Relaxed structures from a DFT study of B at the coincidence interface of Cu(111) with bcc Ta(110)

They can include metastable forms and reference structures, such as a clean host or a free molecule. Learned potentials proposed many of the starting structures, and made any amorphous part.

A periodic cell (BCu98Ta40), relaxed in r2SCAN with the first 24 atoms held:
139
Lattice="7.5846 4.379 0 -2.5282 8.7579 0 0.9129 1.7468 23.9855" pbc="T T T"
Ta 0.338 3.872 20.048
Ta 3.619 4.77 20.002
Ta 6.896 5.652 20.015
Ta 4.634 7.392 20.05
Ta -0.975 8.268 20.037
Ta 0.043 10.903 19.997
Ta 3.338 11.817 20.033
Ta 1.357 6.507 20.109
Ta 2.33 9.189 20.098
Ta 5.619 10.016 20.083
Cu 1.108 2.26 22.237
Cu 2.27 4.449 22.222
Cu 5.094 4.63 22.236
Cu 1.385 11.192 22.22
Cu 3.554 6.615 22.31
Cu 6.22 6.824 22.319
Cu 0.084 9.008 22.298
Cu 5.026 13.202 22.303
Cu 4.904 8.844 22.408
Cu 3.815 10.988 22.425
Cu 6.289 11.154 22.401
Cu 7.389 9.021 22.455
Cu 1.112 6.769 22.619
Cu 2.482 8.844 22.604
Cu 2.787 2.09 0.334
Cu 0.229 2.042 0.409
Cu 4.043 4.248 0.399
Cu 6.568 4.238 0.39
Cu -0.994 8.671 0.373
Cu 2.783 10.815 0.41
Cu 1.504 4.209 0.498
Cu 5.29 6.421 0.5
Cu 4.055 8.602 0.511
Cu 1.51 8.652 0.497
Cu 5.329 10.841 0.452
Cu -1.051 4.243 0.582
Cu 2.786 6.383 0.552
Cu 0.225 6.465 0.588
Cu 1.512 1.344 2.46
Cu 0.229 3.502 2.543
Cu 2.777 3.517 2.495
Cu 5.301 3.521 2.478
Cu 6.565 5.7 2.503
Cu 1.493 10.104 2.5
Cu 4.011 10.09 2.516
Cu 5.295 12.289 2.487
Cu -1.065 5.707 2.584
Cu 1.479 5.691 2.572
Cu 4.027 5.689 2.55
Cu 0.21 7.917 2.553
Cu 2.736 7.89 2.555
Cu 5.262 7.88 2.579
Cu 0.227 0.6 4.55
Cu 1.488 2.788 4.556
Cu 4.015 2.791 4.557
Cu 0.188 4.968 4.606
Cu 2.734 4.974 4.587
Cu 5.279 4.975 4.566
Cu -1.078 7.163 4.612
Cu 1.446 7.16 4.613
Cu 3.975 7.16 4.613
Cu 6.526 7.162 4.582
Cu 2.722 9.347 4.595
Cu 5.23 9.348 4.621
Cu 0.207 9.361 4.579
Cu 4.003 11.541 4.566
Cu 0.197 2.061 6.596
Cu 2.725 2.055 6.617
Cu 3.987 4.249 6.609
Cu 6.523 4.233 6.607
Cu 1.444 4.251 6.622
Cu 5.243 6.444 6.618
Cu 6.484 8.627 6.649
Cu 2.715 10.788 6.637
Cu 0.16 6.423 6.675
Cu 2.684 6.436 6.666
Cu -1.084 8.612 6.656
Cu 1.436 8.608 6.676
Cu 3.946 8.61 6.709
Cu 5.214 10.797 6.695
Cu 5.231 3.468 8.626
Cu 2.682 3.551 8.641
Cu 6.501 5.688 8.615
Cu 3.965 5.75 8.637
Cu 1.397 1.332 8.655
Cu 0.159 3.526 8.657
Cu 1.415 5.705 8.741
Cu 0.156 7.866 8.743
Cu 5.24 7.91 8.727
Cu 1.414 10.056 8.707
Cu -1.1 5.704 8.754
Cu 2.677 7.875 8.837
Cu 3.93 10.049 8.827
Cu 5.197 12.247 8.753
Cu 3.882 2.845 10.633
Cu 5.182 4.92 10.556
Cu 1.38 2.82 10.69
Cu 2.783 5.135 10.744
Cu 6.533 7.041 10.699
Cu -0.006 9.341 10.685
Cu 0.187 4.889 10.831
Cu 5.083 13.65 10.832
Cu 1.34 7.104 10.947
Cu -1.151 7.187 10.851
Cu 4.12 7.254 10.877
Cu 5.311 9.407 10.882
Cu 3.806 11.473 10.937
Cu 2.541 9.295 10.976
B 0.165 10.859 12.1
Ta 1.98 4.263 13.046
Ta 5.365 5.297 13.057
Ta -0.238 6.108 13.149
Ta 6.279 7.918 13.113
Ta 0.766 8.737 13.131
Ta 0.84 1.653 13.181
Ta 2.963 6.926 13.154
Ta 4.036 9.536 13.19
Ta 1.97 11.383 13.229
Ta 5.059 12.152 13.165
Ta 0.359 3.9 15.425
Ta 3.64 4.764 15.372
Ta 1.373 6.511 15.44
Ta 4.638 7.389 15.441
Ta -0.901 8.267 15.435
Ta 6.902 5.657 15.452
Ta 2.375 9.139 15.476
Ta 5.67 10.014 15.473
Ta 0.096 10.898 15.46
Ta 3.422 11.78 15.496
Ta 0.97 1.71 17.729
Ta 1.983 4.335 17.729
Ta 5.251 5.219 17.717
Ta 1.715 11.34 17.742
Ta -0.284 6.072 17.787
Ta 2.979 6.968 17.764
Ta 6.275 7.838 17.758
Ta 0.715 8.712 17.78
Ta 3.997 9.588 17.798
Ta 5.024 12.213 17.757

A slab (Cu97Ta40), relaxed in r2SCAN with the first 24 atoms held:
137
Lattice="7.5846 4.379 0 -2.5282 8.7579 0 0 0 34.55" pbc="T T F"
Ta 2.571 2.145 13.294
Ta 0.338 3.872 13.345
Ta 3.62 4.77 13.3
Ta 6.896 5.652 13.312
Ta 4.634 7.393 13.348
Ta -0.975 8.268 13.334
Ta 3.338 11.817 13.33
Ta 1.357 6.507 13.406
Ta 2.33 9.189 13.396
Ta 5.619 10.016 13.38
Cu 1.108 2.26 15.534
Cu 3.913 2.434 15.518
Cu 2.27 4.449 15.52
Cu 5.094 4.63 15.534
Cu 7.555 4.444 15.601
Cu 3.554 6.615 15.607
Cu 6.22 6.824 15.617
Cu 0.084 9.008 15.596
Cu -1.295 6.775 15.698
Cu 4.904 8.844 15.705
Cu 3.815 10.988 15.722
Cu -0.196 4.642 15.753
Cu 1.112 6.769 15.916
Cu 2.482 8.844 15.902
Ta 0.95 1.711 6.495
Ta 4.236 2.575 6.499
Ta 1.96 4.34 6.499
Ta 5.247 5.205 6.495
Ta -0.32 6.084 6.51
Ta 2.974 6.965 6.51
Ta 6.254 7.836 6.503
Ta 0.695 8.708 6.508
Ta 3.989 9.589 6.511
Ta 5.001 12.216 6.503
Ta 2.593 2.143 8.712
Ta 0.313 3.899 8.725
Ta 3.603 4.774 8.713
Ta 6.891 5.648 8.712
Ta 1.326 6.524 8.744
Ta 4.613 7.402 8.735
Ta -0.944 8.272 8.732
Ta 2.341 9.147 8.742
Ta 5.627 10.026 8.745
Ta 3.355 11.774 8.722
Ta 0.956 1.706 11.03
Ta 4.231 2.578 11.037
Ta 1.963 4.342 11.04
Ta 5.241 5.212 11.033
Ta -0.312 6.075 11.095
Ta 2.967 6.973 11.077
Ta 6.253 7.835 11.064
Ta 0.701 8.704 11.075
Ta 3.982 9.598 11.087
Ta 5.002 12.217 11.055
Cu 3.727 3.844 17.626
Cu -0.076 1.616 17.684
Cu 2.479 1.67 17.66
Cu 1.17 3.799 17.703
Cu 6.257 3.814 17.703
Cu 4.983 6.001 17.693
Cu -1.308 8.219 17.736
Cu 2.443 5.965 17.792
Cu 3.729 8.139 17.841
Cu 6.232 8.173 17.795
Cu 2.459 10.406 17.788
Cu 5.001 10.359 17.798
Cu -0.105 5.995 17.877
Cu 1.172 8.216 17.882
Cu 1.208 0.915 19.779
Cu -0.06 3.08 19.813
Cu 2.473 3.103 19.764
Cu 4.991 3.108 19.795
Cu 3.736 5.272 19.8
Cu 6.264 5.282 19.784
Cu 3.712 9.649 19.849
Cu 1.184 9.68 19.844
Cu 4.987 11.852 19.807
Cu -1.351 5.256 19.882
Cu 1.192 5.259 19.854
Cu 2.448 7.448 19.875
Cu 4.989 7.445 19.854
Cu -0.091 7.467 19.88
Cu 1.208 2.371 21.866
Cu 3.729 2.376 21.873
Cu -0.072 4.543 21.917
Cu 2.467 4.549 21.883
Cu 4.999 4.559 21.871
Cu 7.525 4.56 21.864
Cu -1.347 6.738 21.915
Cu 1.183 6.732 21.921
Cu 3.72 6.73 21.906
Cu 6.259 6.74 21.89
Cu -0.074 8.94 21.894
Cu 2.449 8.928 21.908
Cu 4.975 8.919 21.919
Cu 3.724 11.125 21.882
Cu -0.061 1.635 23.943
Cu 2.465 1.636 23.946
Cu 3.73 3.819 23.945
Cu 6.261 3.822 23.94
Cu 2.462 10.389 23.949
Cu 1.197 3.817 23.965
Cu -0.077 5.999 23.985
Cu 2.45 5.997 23.964
Cu 4.989 6.005 23.956
Cu -1.333 8.2 23.957
Cu 1.186 8.194 23.964
Cu 3.714 8.187 23.969
Cu 6.25 8.193 23.977
Cu 4.985 10.38 23.968
Cu 1.195 0.907 25.999
Cu -0.069 3.112 26.047
Cu 2.453 3.099 26.011
Cu 4.991 3.096 26.002
Cu 3.72 5.283 26.006
Cu 6.258 5.283 26.001
Cu -0.075 7.462 26.025
Cu 2.452 7.462 26.014
Cu 4.992 7.474 26.022
Cu 1.196 9.663 26.007
Cu 3.72 9.658 26.012
Cu 4.985 11.846 26.006
Cu -1.319 5.268 26.065
Cu 1.171 5.268 26.059
Cu 1.21 2.347 28.023
Cu 3.725 2.367 28.049
Cu 2.484 4.554 28.028
Cu 6.238 6.727 28.027
Cu -1.349 6.767 28.036
Cu 1.201 6.763 28.037
Cu 4.958 8.93 28.037
Cu 4.993 4.549 28.053
Cu 7.512 4.563 28.052
Cu 3.718 6.742 28.06
Cu -0.069 8.931 28.059
Cu 2.451 8.941 28.061
Cu 3.723 11.123 28.052

A slab (BCu98Ta40), relaxed in r2SCAN with the first 24 atoms held:
139
Lattice="7.5846 4.379 0 -2.5282 8.7579 0 0 0 34.55" pbc="T T F"
Ta 2.571 2.145 13.294
Ta 0.338 3.872 13.345
Ta 3.619 4.77 13.299
Ta 6.896 5.652 13.312
Ta 4.634 7.392 13.348
Ta -0.975 8.268 13.334
Ta 3.338 11.817 13.331
Ta 1.357 6.507 13.406
Ta 2.33 9.189 13.396
Ta 5.619 10.016 13.38
Cu 1.108 2.26 15.534
Cu 3.913 2.434 15.518
Cu 2.27 4.449 15.52
Cu 5.094 4.63 15.534
Cu 7.554 4.444 15.601
Cu 3.554 6.615 15.607
Cu 6.22 6.824 15.617
Cu 0.084 9.008 15.596
Cu -1.296 6.775 15.698
Cu 4.904 8.844 15.705
Cu 3.815 10.988 15.722
Cu -0.196 4.642 15.753
Cu 1.112 6.769 15.916
Cu 2.482 8.844 15.901
B -0.948 8.275 5.799
Ta 0.982 1.645 6.44
Ta 4.245 2.687 6.479
Ta 1.946 4.368 6.48
Ta 5.162 5.25 6.492
Ta -0.352 6.154 6.457
Ta 3.05 6.923 6.507
Ta 6.267 7.81 6.484
Ta 1.006 8.802 6.482
Ta 3.977 9.478 6.492
Ta 4.68 12.123 6.473
Ta -0.946 8.273 8.616
Ta 2.601 2.145 8.68
Ta 0.312 3.901 8.677
Ta 3.572 4.776 8.746
Ta 6.891 5.638 8.69
Ta 1.323 6.536 8.723
Ta 5.615 10.025 8.711
Ta 4.641 7.398 8.767
Ta 2.392 9.151 8.82
Ta 3.303 11.774 8.803
Ta 0.96 1.693 11.014
Ta 4.217 2.581 11.039
Ta 1.94 4.34 11.033
Ta 5.246 5.221 11.04
Ta 5.011 12.225 11.04
Ta -0.317 6.088 11.075
Ta 2.958 6.966 11.083
Ta 6.273 7.839 11.056
Ta 0.689 8.697 11.06
Ta 3.994 9.596 11.087
Cu 3.726 3.844 17.624
Cu -0.077 1.615 17.683
Cu 2.477 1.67 17.66
Cu 1.169 3.799 17.704
Cu 6.256 3.813 17.702
Cu 4.982 6.001 17.691
Cu -1.309 8.219 17.736
Cu 2.443 5.965 17.789
Cu 3.728 8.139 17.84
Cu 6.231 8.173 17.793
Cu 2.458 10.407 17.786
Cu 5.001 10.359 17.796
Cu -0.106 5.995 17.875
Cu 1.172 8.217 17.881
Cu 1.206 0.914 19.777
Cu -0.06 3.079 19.808
Cu 2.473 3.102 19.763
Cu 4.987 3.107 19.794
Cu 3.735 5.273 19.797
Cu 6.262 5.281 19.782
Cu 1.183 9.68 19.844
Cu 3.709 9.65 19.847
Cu 4.984 11.851 19.806
Cu -1.353 5.256 19.877
Cu 1.191 5.259 19.851
Cu 2.447 7.449 19.873
Cu 4.989 7.444 19.851
Cu -0.092 7.468 19.877
Cu 1.206 2.369 21.861
Cu 3.725 2.378 21.875
Cu -0.074 4.544 21.906
Cu 2.466 4.552 21.878
Cu 4.996 4.56 21.869
Cu 7.521 4.559 21.863
Cu -1.351 6.739 21.908
Cu 1.182 6.734 21.917
Cu 3.72 6.733 21.903
Cu 6.258 6.739 21.886
Cu -0.077 8.939 21.895
Cu 2.447 8.931 21.907
Cu 4.972 8.922 21.912
Cu 3.718 11.126 21.881
Cu -0.063 1.63 23.94
Cu 2.461 1.635 23.947
Cu 1.198 3.817 23.95
Cu 3.728 3.823 23.946
Cu 6.254 3.822 23.941
Cu -0.079 6.003 23.969
Cu 2.455 6.003 23.961
Cu 4.989 6.006 23.953
Cu -1.338 8.199 23.955
Cu 1.186 8.196 23.966
Cu 3.713 8.192 23.966
Cu 6.246 8.193 23.963
Cu 2.455 10.39 23.953
Cu 4.977 10.384 23.963
Cu 1.194 0.904 26.008
Cu -0.071 3.091 26.01
Cu 2.459 3.094 26.009
Cu 4.987 3.094 26.007
Cu -1.342 5.279 26.022
Cu 1.189 5.279 26.017
Cu 3.721 5.282 26.014
Cu 6.252 5.282 26.006
Cu -0.077 7.47 26.021
Cu 2.45 7.468 26.021
Cu 4.981 7.469 26.019
Cu 1.19 9.662 26.014
Cu 3.715 9.659 26.018
Cu 4.982 11.85 26.012
Cu 1.193 2.366 28.05
Cu 3.72 2.366 28.052
Cu -0.075 4.553 28.058
Cu 2.455 4.554 28.054
Cu 4.985 4.555 28.05
Cu 7.512 4.555 28.051
Cu -1.34 6.744 28.061
Cu 1.188 6.743 28.062
Cu 3.717 6.743 28.059
Cu 6.248 6.744 28.053
Cu -0.074 8.934 28.057
Cu 2.452 8.933 28.061
Cu 4.98 8.932 28.061
Cu 3.718 11.124 28.055

A slab (BCu97Ta40), relaxed in r2SCAN with the first 24 atoms held:
138
Lattice="7.5846 4.379 0 -2.5282 8.7579 0 0 0 34.55" pbc="T T F"
Ta 2.571 2.145 13.294
Ta 0.338 3.872 13.345
Ta 3.619 4.77 13.299
Ta 6.896 5.652 13.312
Ta 4.634 7.392 13.348
Ta -0.975 8.268 13.334
Ta 3.338 11.817 13.331
Ta 1.357 6.507 13.406
Ta 2.33 9.189 13.396
Ta 5.619 10.016 13.38
Cu 1.108 2.26 15.534
Cu 3.913 2.434 15.518
Cu 2.27 4.449 15.52
Cu 5.094 4.63 15.534
Cu 7.554 4.444 15.601
Cu 3.554 6.615 15.607
Cu 6.22 6.824 15.617
Cu 0.084 9.008 15.596
Cu -1.296 6.775 15.698
Cu 4.904 8.844 15.705
Cu 3.815 10.988 15.722
Cu -0.196 4.642 15.753
Cu 1.112 6.769 15.916
Cu 2.482 8.844 15.901
Ta 0.95 1.711 6.494
Ta 4.236 2.576 6.498
Ta 1.959 4.341 6.498
Ta 5.245 5.207 6.495
Ta -0.319 6.086 6.509
Ta 2.972 6.966 6.509
Ta 6.254 7.838 6.503
Ta 0.695 8.709 6.507
Ta 3.988 9.589 6.51
Ta 5 12.217 6.502
Ta 2.593 2.144 8.711
Ta 0.313 3.9 8.725
Ta 3.602 4.774 8.712
Ta 6.89 5.649 8.712
Ta 1.326 6.525 8.744
Ta 4.612 7.402 8.734
Ta -0.944 8.272 8.731
Ta 2.342 9.149 8.742
Ta 5.626 10.026 8.744
Ta 3.355 11.776 8.721
Ta 0.956 1.706 11.03
Ta 4.231 2.579 11.037
Ta 1.962 4.342 11.04
Ta 5.24 5.212 11.033
Ta -0.312 6.076 11.093
Ta 2.966 6.973 11.077
Ta 6.252 7.836 11.064
Ta 0.702 8.704 11.075
Ta 3.982 9.598 11.086
Ta 5.002 12.217 11.054
Cu 3.729 3.843 17.624
Cu -0.076 1.614 17.681
Cu 2.479 1.668 17.659
Cu 1.17 3.798 17.701
Cu 6.256 3.813 17.703
Cu 4.983 6.002 17.691
Cu -1.311 8.216 17.737
Cu 2.445 5.966 17.789
Cu 3.727 8.141 17.844
Cu 6.231 8.174 17.792
Cu 2.459 10.406 17.79
Cu 4.998 10.357 17.798
Cu -0.107 5.994 17.875
Cu 1.171 8.215 17.882
Cu 1.208 0.911 19.773
Cu -0.058 3.079 19.803
Cu 2.478 3.1 19.756
Cu 4.993 3.106 19.8
Cu 1.193 5.258 19.846
Cu 3.741 5.273 19.794
Cu 6.266 5.281 19.781
Cu 4.991 7.447 19.85
Cu 1.185 9.677 19.845
Cu 4.982 11.847 19.809
Cu -1.355 5.257 19.881
Cu 2.447 7.448 19.876
Cu -0.094 7.463 19.878
Cu 3.709 9.649 19.857
Cu 1.21 2.362 21.846
Cu 3.73 2.374 21.875
Cu -0.074 4.542 21.899
Cu 2.475 4.551 21.863
Cu 5.006 4.561 21.871
Cu 7.524 4.552 21.861
Cu -1.355 6.734 21.92
Cu 1.181 6.729 21.916
Cu 3.726 6.736 21.899
Cu 6.261 6.741 21.883
Cu -0.078 8.931 21.894
Cu 2.445 8.928 21.916
Cu 4.971 8.923 21.926
Cu 3.721 11.121 21.903
Cu -0.06 1.628 23.924
Cu 2.464 1.627 23.935
Cu 1.211 3.813 23.907
Cu 3.74 3.829 23.933
Cu 2.463 6.009 23.944
Cu 6.262 3.823 23.956
Cu -0.086 6.002 23.972
Cu 4.996 6.016 23.954
Cu -1.341 8.198 23.961
Cu 1.181 8.192 23.968
Cu 3.708 8.199 23.977
Cu 6.246 8.202 23.967
Cu 2.458 10.393 23.969
Cu 4.993 10.374 24.014
Cu 1.189 0.907 26.008
Cu -0.047 3.088 25.959
Cu 2.487 3.077 25.969
Cu 4.992 3.107 26.016
Cu 1.204 5.257 25.959
Cu 3.718 5.286 26.009
Cu 6.256 5.303 26.012
Cu -0.096 7.475 26.018
Cu 2.424 7.454 26.028
Cu 4.962 7.478 26.017
Cu 1.192 9.657 26.019
Cu 3.719 9.656 26.046
Cu 4.983 11.835 26.037
Cu -1.256 5.226 26.174
B 0.243 4.378 27.654
Cu 1.164 2.43 28.038
Cu 3.703 2.374 28.047
Cu 2.393 4.539 28.037
Cu 4.974 4.604 28.044
Cu 1.062 6.589 28.025
Cu 6.303 6.914 28.019
Cu 7.491 4.593 28.053
Cu 3.693 6.741 28.053
Cu -1.4 6.765 28.093
Cu -0.098 8.934 28.053
Cu 2.401 8.89 28.066
Cu 4.918 8.956 28.095
Cu 3.677 11.139 28.07

A slab (BCu97Ta40), relaxed in r2SCAN with the first 24 atoms held:
138
Lattice="7.5846 4.379 0 -2.5282 8.7579 0 0 0 34.55" pbc="T T F"
Ta 2.571 2.145 13.294
Ta 0.338 3.872 13.345
Ta 3.619 4.77 13.299
Ta 6.896 5.652 13.312
Ta 4.634 7.392 13.348
Ta -0.975 8.268 13.334
Ta 3.338 11.817 13.331
Ta 1.357 6.507 13.406
Ta 2.33 9.189 13.396
Ta 5.619 10.016 13.38
Cu 1.108 2.26 15.534
Cu 3.913 2.434 15.518
Cu 2.27 4.449 15.52
Cu 5.094 4.63 15.534
Cu 7.554 4.444 15.601
Cu 3.554 6.615 15.607
Cu 6.22 6.824 15.617
Cu 0.084 9.008 15.596
Cu -1.296 6.775 15.698
Cu 4.904 8.844 15.705
Cu 3.815 10.988 15.722
Cu -0.196 4.642 15.753
Cu 1.112 6.769 15.916
Cu 2.482 8.844 15.901
Ta 0.95 1.712 6.494
Ta 4.235 2.576 6.497
Ta 1.959 4.342 6.498
Ta 5.245 5.207 6.495
Ta -0.32 6.086 6.509
Ta 2.972 6.966 6.509
Ta 6.254 7.838 6.502
Ta 0.695 8.709 6.507
Ta 3.988 9.589 6.51
Ta 4.999 12.217 6.502
Ta 2.593 2.144 8.711
Ta 0.313 3.901 8.724
Ta 3.601 4.774 8.712
Ta 6.89 5.65 8.711
Ta 1.326 6.526 8.744
Ta 4.612 7.402 8.733
Ta -0.944 8.273 8.732
Ta 2.342 9.15 8.742
Ta 5.626 10.027 8.744
Ta 3.355 11.776 8.721
Ta 0.956 1.706 11.03
Ta 4.231 2.579 11.036
Ta 1.962 4.342 11.04
Ta 5.24 5.213 11.033
Ta -0.312 6.076 11.094
Ta 2.966 6.973 11.077
Ta 6.252 7.836 11.063
Ta 0.702 8.704 11.075
Ta 3.981 9.598 11.086
Ta 5.001 12.217 11.054
Cu 3.726 3.843 17.625
Cu -0.076 1.614 17.682
Cu 2.478 1.67 17.662
Cu 1.171 3.799 17.704
Cu 6.256 3.813 17.702
Cu 4.982 6 17.692
Cu -1.308 8.218 17.737
Cu 2.444 5.965 17.791
Cu 3.728 8.139 17.841
Cu 6.231 8.172 17.792
Cu 2.457 10.406 17.786
Cu 5 10.357 17.794
Cu -0.105 5.996 17.876
Cu 1.172 8.216 17.882
Cu 1.207 0.914 19.777
Cu -0.06 3.08 19.806
Cu 2.473 3.104 19.767
Cu 4.987 3.107 19.792
Cu 3.736 5.272 19.8
Cu 6.264 5.278 19.78
Cu 4.987 7.442 19.849
Cu 1.182 9.681 19.844
Cu 3.708 9.65 19.846
Cu 4.985 11.848 19.802
Cu -1.353 5.256 19.876
Cu 1.194 5.261 19.852
Cu 2.448 7.449 19.876
Cu -0.089 7.467 19.881
Cu 1.205 2.369 21.86
Cu 3.724 2.379 21.879
Cu -0.071 4.545 21.901
Cu 2.468 4.556 21.887
Cu 4.998 4.556 21.87
Cu 7.524 4.551 21.859
Cu -1.348 6.737 21.91
Cu 1.187 6.734 21.927
Cu 3.716 6.729 21.912
Cu 6.256 6.733 21.877
Cu -0.078 8.94 21.899
Cu 2.443 8.932 21.907
Cu 4.965 8.92 21.904
Cu 3.716 11.126 21.878
Cu -0.062 1.626 23.927
Cu 2.46 1.642 23.948
Cu 3.732 3.829 23.95
Cu 6.26 3.824 23.945
Cu 6.238 8.192 23.926
Cu 1.201 3.826 23.95
Cu -0.072 6.009 23.974
Cu 2.44 5.998 24.002
Cu 4.987 6.001 23.952
Cu -1.335 8.202 23.96
Cu 1.188 8.205 23.971
Cu 3.703 8.195 23.964
Cu 2.456 10.398 23.955
Cu 4.973 10.39 23.954
Cu 1.201 0.928 26.013
Cu -0.086 3.089 25.957
Cu 2.481 3.103 26.002
Cu 5.007 3.1 26.015
Cu -1.344 5.263 25.977
Cu 3.709 5.281 26.03
Cu 6.262 5.279 26.012
Cu -0.061 7.495 26.02
Cu 2.443 7.456 26.035
Cu 4.964 7.452 25.988
Cu 1.206 9.674 26.019
Cu 3.724 9.654 26.022
Cu 5.008 11.842 26.019
Cu 1.112 5.239 26.147
B -0.354 4.372 27.654
Cu -0.033 0.171 28.042
Cu 3.728 2.387 28.049
Cu 1.147 2.519 28.017
Cu -1.229 6.631 28.029
Cu 6.295 6.805 28.04
Cu 2.486 4.588 28.08
Cu 5.02 4.579 28.056
Cu 1.226 6.77 28.084
Cu 3.752 6.759 28.067
Cu 2.49 8.943 28.064
Cu 5.076 8.922 28.052
Cu -0.073 8.966 28.052
Cu 3.763 11.119 28.051

A slab (BCu98Ta40), relaxed in r2SCAN with the first 24 atoms held:
139
Lattice="7.5846 4.379 0 -2.5282 8.7579 0 0 0 34.55" pbc="T T F"
Ta 2.571 2.145 13.294
Ta 0.338 3.872 13.345
Ta 3.619 4.77 13.299
Ta 6.896 5.652 13.312
Ta 4.634 7.392 13.348
Ta -0.975 8.268 13.334
Ta 3.338 11.817 13.331
Ta 1.357 6.507 13.406
Ta 2.33 9.189 13.396
Ta 5.619 10.016 13.38
Cu 1.108 2.26 15.534
Cu 3.913 2.434 15.518
Cu 2.27 4.449 15.52
Cu 5.094 4.63 15.534
Cu 7.554 4.444 15.601
Cu 3.554 6.615 15.607
Cu 6.22 6.824 15.617
Cu 0.084 9.008 15.596
Cu -1.296 6.775 15.698
Cu 4.904 8.844 15.705
Cu 3.815 10.988 15.722
Cu -0.196 4.642 15.753
Cu 1.112 6.769 15.916
Cu 2.482 8.844 15.901
Ta 0.951 1.711 6.494
Ta 4.236 2.576 6.498
Ta 1.959 4.341 6.498
Ta 5.246 5.206 6.495
Ta -0.319 6.086 6.509
Ta 2.972 6.965 6.509
Ta 6.254 7.838 6.503
Ta 0.695 8.709 6.507
Ta 3.988 9.588 6.51
Ta 5 12.216 6.502
Ta 2.593 2.144 8.711
Ta 0.313 3.9 8.725
Ta 3.602 4.773 8.712
Ta 6.891 5.649 8.712
Ta 1.326 6.525 8.744
Ta 4.612 7.401 8.734
Ta -0.944 8.272 8.731
Ta 2.342 9.149 8.742
Ta 5.627 10.026 8.744
Ta 3.355 11.776 8.721
Ta 0.956 1.706 11.03
Ta 4.232 2.578 11.037
Ta 1.962 4.342 11.04
Ta 5.241 5.212 11.033
Ta -0.311 6.076 11.094
Ta 2.966 6.973 11.076
Ta 6.252 7.835 11.063
Ta 0.702 8.704 11.075
Ta 3.982 9.597 11.086
Ta 5.002 12.217 11.054
Cu 3.725 3.841 17.624
Cu -0.08 1.615 17.686
Cu 2.477 1.668 17.66
Cu 1.166 3.795 17.703
Cu 6.257 3.814 17.705
Cu 4.981 6 17.695
Cu -1.307 8.219 17.734
Cu 2.444 5.963 17.79
Cu 3.729 8.139 17.839
Cu 6.231 8.174 17.797
Cu 2.458 10.406 17.785
Cu 5.001 10.359 17.797
Cu -0.104 5.995 17.874
Cu 1.173 8.215 17.879
Cu 1.2 0.918 19.775
Cu -0.067 3.078 19.819
Cu 2.465 3.099 19.76
Cu 4.989 3.104 19.79
Cu 1.191 5.252 19.846
Cu 3.734 5.262 19.798
Cu 6.256 5.281 19.793
Cu 1.183 9.678 19.841
Cu 3.712 9.65 19.845
Cu 4.992 11.857 19.805
Cu -1.347 5.265 19.878
Cu 2.45 7.446 19.871
Cu 4.988 7.445 19.852
Cu -0.089 7.469 19.875
Cu 1.197 2.37 21.878
Cu 3.706 2.386 21.856
Cu -0.074 4.537 21.914
Cu 2.457 4.548 21.887
Cu 4.992 4.542 21.884
Cu 7.516 4.567 21.872
Cu -1.344 6.744 21.928
Cu 1.179 6.71 21.9
Cu 3.725 6.704 21.89
Cu 6.248 6.734 21.906
Cu -0.099 8.947 21.88
Cu 2.447 8.926 21.899
Cu 4.991 8.929 21.902
Cu 3.738 11.137 21.865
Cu 1.081 8.138 23.899
Cu 3.806 8.127 23.905
Cu 2.452 10.513 23.877
Cu -0.052 1.633 23.967
Cu 2.455 1.636 23.976
Cu 1.202 3.816 23.973
Cu 6.264 3.846 23.965
Cu 3.708 3.85 23.965
Cu -0.1 5.974 23.99
Cu 2.445 6 23.989
Cu 5.006 5.985 23.978
Cu -1.371 8.193 23.979
Cu 6.271 8.18 23.987
Cu 4.973 10.377 24.001
B 2.444 8.947 25.018
Cu -0.073 3.078 26.045
Cu 6.248 5.275 26.045
Cu 1.168 0.902 26.055
Cu 2.446 3.11 26.052
Cu 4.991 3.086 26.054
Cu -1.315 5.268 26.071
Cu 1.18 5.255 26.06
Cu 3.737 5.256 26.059
Cu -0.082 7.462 26.065
Cu 4.992 7.457 26.069
Cu 4.992 11.863 26.062
Cu 2.451 7.367 26.165
Cu 1.096 9.709 26.187
Cu 3.807 9.696 26.186
Cu 1.205 2.357 28.092
Cu -0.066 4.531 28.111
Cu 2.459 4.564 28.101
Cu 4.992 4.553 28.103
Cu 7.507 4.55 28.106
Cu -1.353 6.722 28.106
Cu 6.262 6.73 28.102
Cu 3.719 2.389 28.162
Cu 1.164 6.724 28.158
Cu 3.737 6.728 28.158
Cu -0.1 8.909 28.165
Cu 2.449 8.924 28.183
Cu 5.002 8.909 28.172
Cu 3.715 11.136 28.166
